Relaxed structures from a DFT study of these cases:
- a Ga dangling bond (backed by two Sb and one O) with added H near the interface of Al2O3 on Ga-terminated GaSb(001)
- a Ga dangling bond (backed by two Sb and one O) near the interface of Al2O3 on Ga-terminated GaSb(001)

They can include metastable forms and reference structures, such as a clean host or a free molecule. Learned potentials proposed many of the starting structures, and made any amorphous part.

A periodic cell (Al62Ga48H3O104Sb40, charge -1), relaxed in r2SCAN:
257
Lattice="12.2634 0 0 0 12.2634 0 -0.6517 0.1208 28.6474" pbc="T T T"
Ga 2.505 0.003 0.002
Ga 0.919 3.013 0.016
O 9.073 8.483 0.031
Ga 2.759 6.545 0.326
Ga 5.937 2.772 0.353
Ga 0.249 8.503 0.356
Ga 7.218 9.11 0.4
Ga 8.488 6.596 0.496
H 7.178 7.517 1.087
Sb 10.747 1.855 1.4
Sb 4.237 1.365 1.746
Sb 4.569 7.946 1.666
Sb 7.438 4.461 1.807
Sb 1.361 10.559 1.752
Sb 7.961 11.118 1.769
Sb 1.634 4.701 1.882
Sb 10.679 7.372 1.914
Ga 11.965 12.216 3.067
Ga 9.177 3.06 3.246
Ga 5.811 6.132 3.202
Ga 6.01 12.157 3.218
Ga 2.997 9.181 3.346
Ga 9.155 9.212 3.268
Ga 3.036 3.029 3.4
Ga -0.074 5.981 3.49
Sb 1.322 1.464 4.697
Sb 7.561 1.498 4.725
Sb 7.521 7.602 4.7
Sb 10.626 10.734 4.831
Sb 10.606 4.5 4.945
Sb 4.514 4.596 4.907
Sb 1.479 7.631 4.866
Sb 4.499 10.708 4.864
Ga 6.096 3.025 6.325
Ga 9.033 6.141 6.334
Ga 6.04 9.101 6.339
Ga -0.07 9.202 6.324
Ga 2.902 12.248 6.304
Ga 9.05 12.251 6.336
Ga -0.098 2.946 6.401
Ga 2.953 6.096 6.431
Sb 4.449 1.55 7.803
Sb 10.637 7.671 7.818
Sb 7.539 10.675 7.845
Sb 10.602 1.48 7.913
Sb 1.407 4.557 7.918
Sb 7.539 4.584 7.892
Sb 1.417 10.705 7.897
Sb 4.484 7.609 7.95
Ga 5.91 12.199 9.299
Ga 2.998 3.066 9.43
Ga 9.139 3.129 9.408
Ga -0.133 6.146 9.403
Ga 9.138 9.198 9.367
Ga -0.12 12.226 9.447
Ga 5.954 6.003 9.479
Ga 2.883 9.123 9.45
H 8.863 0.167 9.608
Sb 7.806 1.217 10.685
Sb 7.644 7.562 10.792
Sb 1.442 1.524 10.922
Sb 4.399 10.734 10.868
Sb 10.626 4.65 10.975
Sb 10.661 10.666 11.002
Sb 4.537 4.414 11.103
Sb 1.369 7.588 11.065
Ga 6.081 9.158 12.107
Ga -0.046 3.122 12.434
Ga 2.928 5.962 12.53
Ga 9.046 6.119 12.528
Ga 9.181 12.235 12.543
Ga 2.941 12.266 12.486
Ga 6.149 2.708 12.592
Ga -0.144 9.155 12.642
Sb 4.695 7.588 13.655
Sb 7.414 10.698 13.733
Sb 10.657 1.65 13.972
Sb 7.57 4.61 14.115
Sb 1.428 10.795 14.08
Sb 1.408 4.468 14.212
Sb 10.415 7.694 14.197
Sb 4.277 1.403 14.262
Ga 3.405 9.317 15.078
Ga 5.649 11.701 15.414
Ga 0.039 0.345 15.528
Ga 11.834 5.913 15.534
Ga 6.311 6.465 15.55
Ga 8.451 9.077 15.487
Ga 9.43 3.394 15.58
Ga 2.419 2.47 15.888
O 2.362 7.906 16.019
O 4.809 10.109 16.117
O 5.955 2.925 16.346
O 4.407 5.622 16.309
O 6.943 8.191 16.27
O 10.745 4.604 16.351
O -0.367 9.46 16.397
O 6.953 0.091 16.633
O 1.125 1.343 16.636
Al 0.854 8.35 16.839
O 9.016 10.281 16.92
O 8.755 2.341 16.977
Al 3.382 6.82 17.012
Al 7.052 1.816 17.097
H 3.12 3.183 17.056
Al 5.39 4.353 17.098
O 11.282 12.186 17.094
O 0.304 6.711 17.196
Al 10.768 10.508 17.177
O 6.694 5.551 17.318
Al 5.765 8.996 17.394
O 4.235 8.175 17.834
O 11.261 2.484 17.887
Al 11.466 4.183 17.911
Al 7.828 11.255 17.903
Al 0.108 1.016 18.349
O 6.205 10.523 18.269
O 1.559 8.942 18.384
Al 9.733 1.714 18.466
O 0.917 4.303 18.483
O 9.062 6.949 18.519
O 4.585 3.878 18.647
O 2.714 6.227 18.582
Al 7.447 6.444 18.611
O 8.529 0.35 18.744
O 6.429 1.863 18.761
O 1.112 11.739 18.823
O 4.063 0.493 18.89
Al 0.771 6.085 18.872
O 6.517 7.95 18.904
O 11.105 10.146 18.884
O 11.194 5.449 19.107
Al 3.173 8.733 19.112
Al 4.758 2.139 19.164
Al 0.572 10.159 19.198
O 1.527 1.758 19.408
Al 5.133 11.332 19.467
Al 3.675 5.065 19.563
O 3.559 10.383 19.626
Al 2.465 0.229 19.677
O 8.849 2.698 19.696
O 8.306 10.105 19.7
O 10.999 1.049 19.758
Al 10.161 6.66 19.777
Al 1.152 3.357 19.956
Al 7.612 1.3 20.099
O 7.411 5.427 20.12
Al 9.948 9.91 20.148
Al 6.987 9.026 20.18
O 0.741 7.002 20.349
O 2.59 4.19 20.636
O 10.172 8.258 20.612
O 6.117 0.172 20.656
O 4.744 5.946 20.678
O 4.191 2.208 20.847
O 5.7 10.055 20.796
Al 8.054 3.892 20.948
O 3.266 8.269 20.887
O 0.8 9.746 20.856
Al 10.291 1.823 21.239
O -0.067 3.561 21.2
O 6.893 2.606 21.256
O 2.688 11.8 21.391
O 8.836 0.712 21.453
Al 6.453 6.142 21.538
O 10.361 6.086 21.58
Al 3.419 10.108 21.568
O 7.134 7.903 21.668
Al 1.317 8.007 21.658
O 10.494 10.621 21.736
O 9.559 3.47 21.856
Al 3.828 6.871 21.887
Al 5.519 1.866 21.955
Al 3.047 3.128 22.047
Al 10.934 4.506 21.98
Al 6.173 11.3 22.077
O 1.773 1.863 22.222
Al 10.52 7.707 22.228
Al -0.091 10.209 22.296
O 7.302 4.893 22.477
Al 9.193 11.632 22.469
O 7.764 10.537 22.579
O 11.362 1.591 22.705
O 2.287 6.651 22.691
O -0.216 8.414 22.718
Al 1.995 0.273 22.824
O 2.207 9.351 22.822
O 4.663 10.636 22.885
O 5.174 6.571 22.999
O 6.144 0.642 23.111
Al 0.443 2.861 23.057
Al 7.679 8.819 23.137
O 4.497 2.858 23.161
O 1.966 3.966 23.272
O 0.513 11.585 23.284
O 9.282 8.026 23.468
O 11.61 4.297 23.57
O 9.867 12.145 23.974
O 3.288 0.484 24.078
Al 7.808 4.422 24.052
Al 2.076 5.509 24.092
Al 11.593 0.492 24.16
Al 4.232 11.275 24.446
Al 1.94 9.127 24.53
Al 6.939 1.288 24.579
Al 3.991 2.055 24.633
O 8.063 2.722 24.598
O 9.174 5.344 24.62
Al 5.083 5.9 24.616
O 6.904 9.027 24.69
O 0.508 1.817 24.756
Al 9.487 7.02 24.965
O 6.448 4.911 25.143
O 3.572 5.141 25.055
Al 11.346 4.979 25.178
O 2.975 10.347 25.202
O 7.624 12.105 25.2
O 0.813 5.608 25.305
O 2.321 7.588 25.305
O 0.393 9.134 25.41
O 5.449 1.632 25.532
O 11.082 6.792 25.571
Al 9.408 12.011 25.734
O 5.141 7.233 25.762
Al 7.002 10.48 25.831
O 5.355 11.311 25.811
O 11.29 11.824 25.814
O 2.994 2.654 25.901
Al 0.522 7.304 26.033
Al 9.18 2.955 26.115
O 10.738 3.701 26.205
O 8.617 7.837 26.183
Al 1.284 2.331 26.27
Al 6.767 7.807 26.31
Al -0.144 10.449 26.501
O 8.751 10.528 26.484
Al 3.583 7.5 26.578
O 9.201 1.272 26.702
Al 3.174 4.37 26.738
Al 5.164 0.49 26.924
Al 6.56 4.651 26.959
Al 3.004 10.502 26.98
O 7.889 3.491 27.248
O 6.416 9.312 27.168
O 1.406 3.856 27.25
Al 9.284 9.09 27.28
O 1.327 10.964 27.311
O 4.925 3.996 27.43
O 6.964 6.321 27.44
O 3.105 6.044 27.493
O 3.474 8.947 27.482
O 11 9.461 27.509
O 3.616 12.107 27.531
O 0.84 1.472 27.794
O 0.687 7.469 27.869
O 6.234 1.299 28.101
Ga 8.108 1.668 28.263

A periodic cell (Al62Ga48H3O104Sb40, charge -1), relaxed in r2SCAN:
257
Lattice="12.2634 0 0 0 12.2634 0 -0.6517 0.1208 28.6474" pbc="T T T"
Ga 0.922 3.01 0.014
O 9.077 8.479 0.028
Ga 2.506 12.261 0.003
Ga 2.765 6.542 0.327
Ga 5.936 2.772 0.357
Ga 0.25 8.498 0.355
Ga 7.224 9.107 0.397
Ga 8.49 6.593 0.496
H 7.178 7.515 1.081
Sb 10.749 1.85 1.401
Sb 4.23 1.364 1.747
Sb 4.57 7.947 1.669
Sb 7.434 4.464 1.81
Sb 1.353 10.557 1.751
Sb 7.963 11.114 1.771
Sb 1.634 4.698 1.881
Sb 10.678 7.374 1.915
Ga 11.967 12.214 3.08
Ga 9.174 3.056 3.239
Ga 5.813 6.14 3.213
Ga 6.008 12.156 3.211
Ga 2.986 9.176 3.342
Ga 9.152 9.207 3.276
Ga 3.021 3.02 3.409
Ga -0.07 5.988 3.485
Sb 1.305 1.467 4.728
Sb 7.555 1.499 4.719
Sb 7.515 7.614 4.726
Sb 4.485 10.713 4.848
Sb 10.621 10.733 4.84
Sb 10.599 4.511 4.925
Sb 4.506 4.595 4.902
Sb 1.475 7.634 4.875
Ga 6.089 3.029 6.317
Ga 9.033 6.129 6.338
Ga 6.018 9.133 6.346
Ga -0.077 9.204 6.337
Ga 2.911 12.246 6.314
Ga 9.042 12.254 6.336
Ga -0.142 2.966 6.413
Ga 2.951 6.09 6.433
Sb 4.488 1.527 7.813
Sb 10.66 7.63 7.82
Sb 10.571 1.484 7.928
Sb 1.412 4.543 7.919
Sb 7.553 4.55 7.896
Sb 4.488 7.603 7.948
Sb 1.445 10.685 7.902
Sb 7.534 10.691 7.854
Ga 9.093 9.114 9.311
Ga 3 3.025 9.411
Ga -0.095 6.134 9.425
Ga -0.055 12.272 9.396
Ga 6.005 12.254 9.369
Ga 9.067 3.047 9.478
Ga 5.982 5.999 9.457
Ga 2.891 9.09 9.469
H 9.223 12.076 9.661
Sb 10.325 10.992 10.727
Sb 7.641 7.535 10.813
Sb 4.426 10.734 10.843
Sb 1.463 1.518 10.941
Sb 7.466 1.546 11.006
Sb 10.619 4.624 10.954
Sb 4.469 4.476 11.066
Sb 1.319 7.642 11.1
Ga 6.083 9.156 12.105
Ga -0.056 3.118 12.427
Ga 11.91 9.368 12.45
Ga 2.881 6.011 12.533
Ga 9.083 6.116 12.532
Ga 2.947 12.222 12.481
Ga 9.04 0.104 12.564
Ga 5.936 2.955 12.731
Sb 4.688 7.596 13.654
Sb 7.441 10.655 13.747
Sb 10.685 1.626 13.981
Sb 7.611 4.607 14.128
Sb 1.418 10.746 14.059
Sb 1.382 4.481 14.204
Sb 10.443 7.711 14.194
Sb 4.286 1.361 14.251
Ga 3.405 9.323 15.09
Ga 5.692 11.662 15.408
Ga 0.098 0.306 15.517
Ga 11.804 5.914 15.545
Ga 6.277 6.448 15.546
Ga 8.48 9.023 15.505
Ga 9.471 3.345 15.585
Ga 2.418 2.515 15.861
O 2.375 7.889 16.025
O 4.82 10.102 16.132
O 5.97 2.912 16.334
O 4.428 5.612 16.309
O 6.939 8.163 16.265
O 10.734 4.59 16.366
O -0.354 9.449 16.411
O 6.966 0.076 16.638
O 1.158 1.353 16.611
Al 0.864 8.334 16.839
O 9.028 10.265 16.924
O 8.764 2.318 16.979
H 3.155 3.197 17.024
Al 3.393 6.807 17.015
Al 7.061 1.801 17.094
Al 5.407 4.335 17.104
O 11.317 12.176 17.082
O 0.307 6.697 17.202
Al 10.781 10.503 17.176
O 6.71 5.532 17.314
Al 5.776 8.98 17.396
O 4.246 8.16 17.84
O 11.272 2.467 17.878
Al 11.472 4.168 17.918
Al 7.844 11.238 17.909
Al 0.124 1.005 18.339
O 6.221 10.506 18.274
O 1.57 8.928 18.385
Al 9.745 1.701 18.469
O 0.923 4.286 18.485
O 9.076 6.939 18.517
O 4.595 3.861 18.647
O 2.724 6.203 18.577
Al 7.461 6.432 18.606
O 8.543 0.336 18.748
O 6.441 1.855 18.757
O 1.128 11.727 18.812
O 4.078 0.483 18.891
Al 0.78 6.07 18.873
O 6.531 7.937 18.902
O 11.112 10.149 18.887
O 11.202 5.433 19.116
Al 3.183 8.729 19.112
Al 4.772 2.125 19.171
Al 0.581 10.149 19.192
O 1.541 1.744 19.403
Al 5.147 11.321 19.466
Al 3.686 5.051 19.564
O 3.569 10.379 19.624
Al 2.479 0.212 19.673
O 8.857 2.69 19.69
O 8.316 10.094 19.703
O 11.013 1.042 19.756
Al 10.171 6.65 19.777
Al 1.163 3.341 19.957
Al 7.624 1.289 20.098
O 7.424 5.417 20.118
Al 9.959 9.901 20.15
Al 6.995 9.016 20.179
O 0.756 6.988 20.349
O 2.6 4.176 20.636
O 10.187 8.25 20.609
O 6.135 0.159 20.65
O 4.755 5.935 20.677
O 5.706 10.043 20.798
O 4.203 2.198 20.853
Al 8.068 3.882 20.944
O 3.278 8.261 20.885
O 0.809 9.737 20.852
Al 10.307 1.812 21.241
O -0.056 3.549 21.2
O 6.904 2.598 21.252
O 2.697 11.791 21.39
O 8.849 0.705 21.453
Al 6.465 6.132 21.536
O 10.37 6.078 21.582
Al 3.433 10.1 21.569
O 7.145 7.894 21.667
Al 1.329 7.998 21.656
O 10.503 10.611 21.739
O 9.572 3.459 21.852
Al 3.84 6.862 21.884
Al 5.531 1.868 21.962
Al 3.056 3.121 22.049
Al 10.945 4.498 21.977
Al 6.183 11.293 22.076
O 1.783 1.856 22.221
Al 10.531 7.699 22.227
Al -0.079 10.2 22.293
O 7.314 4.883 22.475
Al 9.202 11.624 22.469
O 7.773 10.53 22.578
O 11.374 1.582 22.706
O 2.299 6.643 22.69
O -0.203 8.405 22.717
Al 2.005 0.265 22.822
O 2.219 9.343 22.819
O 4.674 10.632 22.887
O 5.185 6.562 22.996
O 6.156 0.638 23.11
Al 0.453 2.852 23.059
Al 7.689 8.812 23.136
O 4.508 2.856 23.165
O 1.975 3.959 23.273
O 0.524 11.576 23.284
O 9.292 8.021 23.466
O 11.618 4.289 23.569
O 9.876 12.139 23.974
O 3.297 0.48 24.076
Al 7.818 4.415 24.052
Al 2.085 5.504 24.092
Al 11.604 0.483 24.162
Al 4.24 11.27 24.447
Al 1.948 9.121 24.528
Al 6.948 1.282 24.58
Al 3.999 2.05 24.635
O 8.072 2.716 24.599
O 9.184 5.339 24.618
Al 5.091 5.893 24.615
O 6.912 9.02 24.688
O 0.518 1.81 24.756
Al 9.496 7.014 24.963
O 6.457 4.905 25.142
O 3.58 5.135 25.055
Al 11.352 4.972 25.176
O 2.981 10.343 25.201
O 7.633 12.098 25.197
O 0.82 5.602 25.303
O 2.328 7.582 25.303
O 0.402 9.128 25.408
O 5.457 1.626 25.533
O 11.09 6.786 25.57
Al 9.415 12.004 25.734
O 5.147 7.227 25.759
Al 7.009 10.474 25.829
O 5.362 11.307 25.812
O 11.298 11.818 25.814
O 3.002 2.648 25.903
Al 0.529 7.298 26.032
Al 9.187 2.947 26.118
O 10.746 3.695 26.205
O 8.623 7.829 26.181
Al 1.292 2.326 26.271
Al 6.774 7.801 26.308
Al -0.136 10.442 26.501
O 8.758 10.521 26.482
Al 3.591 7.494 26.577
O 9.206 1.264 26.703
Al 3.181 4.366 26.739
Al 5.17 0.485 26.926
Al 6.566 4.645 26.959
Al 3.011 10.496 26.98
O 7.895 3.485 27.249
O 1.413 3.852 27.25
O 6.423 9.307 27.165
Al 9.289 9.083 27.278
O 1.333 10.958 27.312
O 4.931 3.991 27.43
O 6.97 6.315 27.439
O 3.111 6.039 27.493
O 3.482 8.941 27.48
O 11.005 9.454 27.505
O 3.622 12.102 27.532
O 0.843 1.468 27.793
O 0.692 7.465 27.869
O 6.236 1.297 28.105
Ga 8.112 1.661 28.266

A periodic cell (Al62Ga48H3O104Sb40, net moment 1 μB), relaxed in r2SCAN:
257
Lattice="12.2634 0 0 0 12.2634 0 -0.6517 0.1208 28.6474" pbc="T T T"
Ga 0.92 3.012 0.008
O 9.078 8.477 0.029
Ga 2.763 6.543 0.323
Ga 5.935 2.771 0.356
Ga 0.248 8.5 0.355
Ga 7.227 9.108 0.393
Ga 8.486 6.593 0.491
H 7.175 7.516 1.081
Sb 10.746 1.846 1.396
Sb 4.233 1.359 1.749
Sb 4.572 7.946 1.662
Sb 1.357 10.559 1.75
Sb 7.436 4.463 1.812
Sb 7.969 11.111 1.771
Sb 1.634 4.695 1.877
Sb 10.675 7.369 1.911
Ga 11.964 12.213 3.068
Ga 9.175 3.047 3.232
Ga 5.812 6.139 3.205
Ga 6.014 12.153 3.205
Ga 2.992 9.177 3.333
Ga 9.154 9.201 3.269
Ga 3.022 3.019 3.402
Ga -0.072 5.979 3.477
Sb 1.306 1.465 4.724
Sb 7.563 1.49 4.724
Sb 7.514 7.611 4.725
Sb 4.493 10.711 4.845
Sb 10.627 10.726 4.83
Sb 10.598 4.5 4.92
Sb 4.511 4.589 4.896
Sb 1.481 7.626 4.859
Ga 6.094 3.024 6.306
Ga 9.027 6.114 6.324
Ga 6.017 9.127 6.342
Ga -0.066 9.197 6.312
Ga 9.056 12.24 6.331
Ga 2.923 12.251 6.299
Ga -0.133 2.967 6.405
Ga 2.954 6.087 6.416
Sb 4.504 1.52 7.81
Sb 10.665 7.621 7.789
Sb 10.588 1.472 7.928
Sb 1.423 4.54 7.912
Sb 7.559 4.534 7.893
Sb 4.489 7.592 7.941
Sb 1.451 10.684 7.876
Sb 7.548 10.677 7.859
Ga 9.114 9.092 9.3
Ga 3.008 3.018 9.398
Ga 5.985 5.99 9.444
Ga -0.12 6.115 9.396
Ga 2.904 9.113 9.441
Ga -0.04 12.252 9.389
Ga 6.023 12.258 9.374
Ga 9.064 3.027 9.479
H 9.355 11.909 9.827
Sb 7.633 7.537 10.798
Sb 4.434 10.737 10.834
Sb 10.451 10.865 10.816
Sb 1.46 1.525 10.929
Sb 10.618 4.611 10.945
Sb 7.454 1.56 11.039
Sb 4.46 4.483 11.057
Sb 1.324 7.631 11.051
Ga 6.078 9.152 12.096
Ga -0.051 3.122 12.421
Ga 2.878 6.018 12.543
Ga 9.066 6.101 12.498
Ga 2.963 12.243 12.454
Ga 9.046 0.094 12.564
Ga -0.207 9.206 12.645
Ga 5.922 2.976 12.76
Sb 4.695 7.59 13.646
Sb 7.429 10.656 13.736
Sb 10.68 1.638 13.97
Sb 7.612 4.621 14.137
Sb 1.447 10.796 14.075
Sb 1.389 4.48 14.196
Sb 10.401 7.672 14.206
Sb 4.283 1.36 14.261
Ga 3.416 9.308 15.087
Ga 5.693 11.667 15.423
Ga 0.073 0.336 15.527
Ga 8.461 9.046 15.509
Ga 9.469 3.353 15.592
Ga 11.831 5.908 15.552
Ga 6.271 6.448 15.563
Ga 2.422 2.518 15.871
O 2.377 7.896 16.018
O 4.812 10.104 16.123
O 5.97 2.917 16.327
O 4.434 5.624 16.308
O 6.929 8.17 16.257
O 10.744 4.594 16.359
O -0.357 9.446 16.379
O 6.972 0.076 16.635
O 1.156 1.364 16.606
Al 0.866 8.345 16.839
O 9.031 10.268 16.916
O 8.76 2.327 16.976
H 3.152 3.226 17.019
Al 3.391 6.812 17.021
Al 7.059 1.802 17.096
Al 5.405 4.334 17.109
O 11.317 12.173 17.082
O 0.315 6.704 17.191
Al 10.786 10.497 17.167
O 6.709 5.534 17.315
Al 5.775 8.982 17.407
O 4.24 8.167 17.843
O 11.264 2.467 17.869
Al 11.469 4.167 17.921
Al 7.849 11.23 17.931
O 6.21 10.517 18.262
Al 0.113 1.01 18.358
O 1.571 8.942 18.378
Al 9.736 1.712 18.474
O 0.919 4.287 18.485
O 9.073 6.94 18.507
O 4.588 3.862 18.646
O 2.72 6.202 18.573
Al 7.459 6.433 18.609
O 8.538 0.348 18.745
O 6.435 1.862 18.754
O 1.123 11.737 18.816
O 4.071 0.487 18.892
Al 0.776 6.071 18.872
O 6.535 7.946 18.894
O 11.119 10.139 18.875
O 11.202 5.447 19.102
Al 3.181 8.736 19.121
Al 4.769 2.126 19.179
Al 0.584 10.157 19.198
O 1.532 1.754 19.403
Al 5.144 11.324 19.471
Al 3.683 5.054 19.568
O 3.567 10.383 19.638
Al 2.473 0.227 19.681
O 8.848 2.703 19.688
O 8.322 10.102 19.668
O 11.007 1.051 19.757
Al 10.165 6.655 19.774
Al 1.159 3.349 19.965
Al 7.618 1.299 20.101
O 7.418 5.424 20.119
Al 9.962 9.907 20.143
Al 7.007 9.018 20.177
O 0.752 6.997 20.341
O 2.596 4.184 20.64
O 10.167 8.254 20.607
O 6.126 0.171 20.651
O 4.751 5.944 20.674
O 5.729 10.052 20.785
O 4.194 2.201 20.856
Al 8.061 3.889 20.949
O 3.269 8.267 20.891
O 0.81 9.741 20.854
Al 10.304 1.819 21.249
O -0.068 3.556 21.199
O 6.895 2.604 21.251
O 2.676 11.8 21.393
O 8.846 0.71 21.451
Al 6.461 6.138 21.54
O 10.366 6.08 21.573
Al 3.397 10.109 21.576
O 7.148 7.897 21.662
Al 1.32 7.995 21.66
O 10.504 10.619 21.729
O 9.564 3.462 21.855
Al 3.836 6.868 21.887
Al 5.525 1.867 21.964
Al 10.936 4.501 21.984
Al 3.052 3.128 22.056
Al 6.18 11.294 22.071
O 1.775 1.865 22.22
Al 10.52 7.701 22.224
Al -0.08 10.202 22.297
O 7.312 4.888 22.476
Al 9.202 11.628 22.467
O 7.774 10.531 22.57
O 11.37 1.587 22.71
O 2.294 6.647 22.69
O -0.215 8.405 22.711
Al 1.993 0.277 22.829
O 2.198 9.348 22.825
O 4.661 10.634 22.872
O 5.183 6.565 22.996
O 6.151 0.636 23.111
Al 0.448 2.859 23.066
Al 7.686 8.815 23.136
O 4.505 2.859 23.167
O 1.97 3.966 23.278
O 0.517 11.581 23.288
O 9.286 8.019 23.468
O 11.612 4.292 23.573
O 9.874 12.138 23.974
O 3.294 0.483 24.076
Al 7.816 4.416 24.053
Al 2.08 5.51 24.097
Al 11.599 0.485 24.165
Al 4.238 11.271 24.439
Al 1.943 9.123 24.534
Al 6.946 1.283 24.58
Al 3.999 2.052 24.637
O 8.07 2.717 24.599
O 9.184 5.337 24.621
Al 5.089 5.894 24.614
O 6.907 9.025 24.686
O 0.518 1.811 24.756
Al 9.492 7.015 24.965
O 6.455 4.906 25.142
O 3.577 5.138 25.057
Al 11.347 4.975 25.182
O 2.982 10.343 25.2
O 7.63 12.099 25.198
O 0.815 5.605 25.308
O 2.324 7.582 25.304
O 0.396 9.129 25.412
O 5.457 1.628 25.535
O 11.084 6.789 25.578
Al 9.412 12.005 25.735
O 5.145 7.228 25.758
Al 7.006 10.476 25.828
O 5.358 11.307 25.808
O 11.294 11.821 25.817
O 3.002 2.65 25.906
Al 0.523 7.3 26.035
Al 9.186 2.95 26.116
O 10.746 3.695 26.212
O 8.617 7.832 26.181
Al 1.291 2.327 26.27
Al 6.77 7.803 26.306
Al -0.139 10.445 26.503
O 8.754 10.523 26.485
Al 3.589 7.494 26.576
O 9.203 1.267 26.703
Al 3.18 4.367 26.739
Al 5.168 0.485 26.924
Al 6.564 4.645 26.957
Al 3.012 10.496 26.978
O 6.42 9.308 27.166
O 7.893 3.485 27.251
O 1.411 3.853 27.25
Al 9.287 9.084 27.277
O 1.333 10.958 27.312
O 4.93 3.991 27.433
O 6.967 6.315 27.44
O 3.11 6.04 27.494
O 3.478 8.941 27.483
O 11.003 9.457 27.51
O 3.621 12.103 27.535
O 0.842 1.47 27.794
O 0.69 7.466 27.874
O 6.234 1.295 28.108
Ga 8.108 1.666 28.258
Ga 1.856 12.381 28.643
